Relaxed crystal structures

Sr3Ge2N2 (P21/m), relaxed in r2SCAN+rVV10:
{"group": "P2_1/m", "cell": {"a": 8.998, "b": 3.865, "c": 9.6, "beta": 112.49}, "sites": [["Sr", "2e", 0.02, 0.25, 0.1706], ["Sr", "2e", 0.6192, 0.25, 0.853], ["Sr", "2e", 0.8162, 0.25, 0.4431], ["Ge", "2e", 0.2579, 0.25, 0.8485], ["Ge", "2e", 0.4154, 0.25, 0.4431], ["N", "2e", 0.0694, 0.25, 0.6739], ["N", "2e", 0.1842, 0.25, 0.0068]]}

Y2GeN2 (P4/nmm), relaxed in r2SCAN+rVV10:
{"group": "P4/nmm", "origin": 2, "cell": {"a": 3.537, "c": 11.924}, "sites": [["Ge", "2c", 0.25, 0.25, 0.0345], ["N", "2c", 0.25, 0.25, 0.1966], ["Y", "2c", 0.25, 0.25, 0.4019], ["N", "2c", 0.25, 0.25, 0.6019], ["Y", "2c", 0.25, 0.25, 0.7943]]}

LiSr2GeN2 (P21/m), relaxed in r2SCAN+rVV10:
{"group": "P2_1/m", "cell": {"a": 5.984, "b": 3.833, "c": 9.49, "beta": 88.69}, "sites": [["Sr", "2e", 0.032, 0.25, 0.1619], ["Sr", "2e", 0.762, 0.25, 0.5085], ["Li", "2e", 0.5715, 0.25, 1.0497], ["Ge", "2e", 0.3727, 0.25, 0.7504], ["N", "2e", 0.0987, 0.25, 0.6475], ["N", "2e", 0.2701, 0.25, 0.94]]}

Li2LaGeN2 (P21/m), relaxed in r2SCAN+rVV10:
{"group": "P2_1/m", "cell": {"a": 5.418, "b": 3.563, "c": 8.959, "beta": 88.66}, "sites": [["La", "2e", 1.0465, 0.25, 0.1914], ["Li", "2e", 0.5843, 0.25, 0.045], ["Li", "2e", 0.8275, 0.25, 0.4981], ["Ge", "2e", 0.4144, 0.25, 0.7382], ["N", "2e", 0.1171, 0.25, 0.633], ["N", "2e", 0.2532, 0.25, 0.9403]]}

Li3SrGeN2 (P21/m), relaxed in r2SCAN+rVV10:
{"group": "P2_1/m", "cell": {"a": 5.381, "b": 3.695, "c": 9.151, "beta": 85.64}, "sites": [["Sr", "2e", 0.0203, 0.25, 0.1806], ["Li", "2e", 0.576, 0.25, 0.0462], ["Li", "2e", 0.8776, 0.25, 0.5327], ["Li", "2e", 0.5053, 0.25, 0.4239], ["Ge", "2e", 0.4557, 0.25, 0.7494], ["N", "2e", 0.2331, 0.25, 0.5902], ["N", "2e", 0.2637, 0.25, 0.9308]]}

NaMg2GeN2 (P21/m), relaxed in r2SCAN+rVV10:
{"group": "P2_1/m", "cell": {"a": 5.996, "b": 3.612, "c": 8.555, "beta": 79.4}, "sites": [["Na", "2e", -0.0067, 0.25, 0.1514], ["Mg", "2e", 0.5214, 0.25, 0.104], ["Mg", "2e", 0.8194, 0.25, 0.5179], ["Ge", "2e", 0.3838, 0.25, 0.693], ["N", "2e", 0.1118, 0.25, 0.6172], ["N", "2e", 0.3147, 0.25, 0.9297]]}

Li3SrGeN2 (P21/m), relaxed in PBEsol:
{"group": "P2_1/m", "cell": {"a": 5.371, "b": 3.69, "c": 9.141, "beta": 85.45}, "sites": [["Sr", "2e", 0.0194, 0.25, 0.1796], ["Li", "2e", 0.5782, 0.25, 0.0449], ["Li", "2e", 0.8775, 0.25, 0.5344], ["Li", "2e", 0.5058, 0.25, 0.4234], ["Ge", "2e", 0.4564, 0.25, 0.7502], ["N", "2e", 0.2333, 0.25, 0.5909], ["N", "2e", 0.2617, 0.25, 0.932]]}
